Relaxed crystal structures

OsVTe3 (P21/m), relaxed in r2SCAN+rVV10:
{"group": "P2_1/m", "cell": {"a": 7.83, "b": 3.494, "c": 10.326, "beta": 115.06}, "sites": [["Os", "2e", 0.0401, 0.25, 0.3898], ["V", "2e", 0.9454, 0.25, 0.7962], ["Te", "2e", 0.2267, 0.25, 0.6677], ["Te", "2e", 0.332, 0.25, 0.3305], ["Te", "2e", 0.8081, 0.25, 0.0051]]}

RuVTe3 (P21/m), relaxed in r2SCAN+rVV10:
{"group": "P2_1/m", "cell": {"a": 7.771, "b": 3.479, "c": 10.368, "beta": 115.17}, "sites": [["Ru", "2e", 0.0407, 0.25, 0.3943], ["V", "2e", 0.9479, 0.25, 0.7983], ["Te", "2e", 0.2252, 0.25, 0.6701], ["Te", "2e", 0.3297, 0.25, 0.3302], ["Te", "2e", 0.8063, 0.25, 0.0035]]}
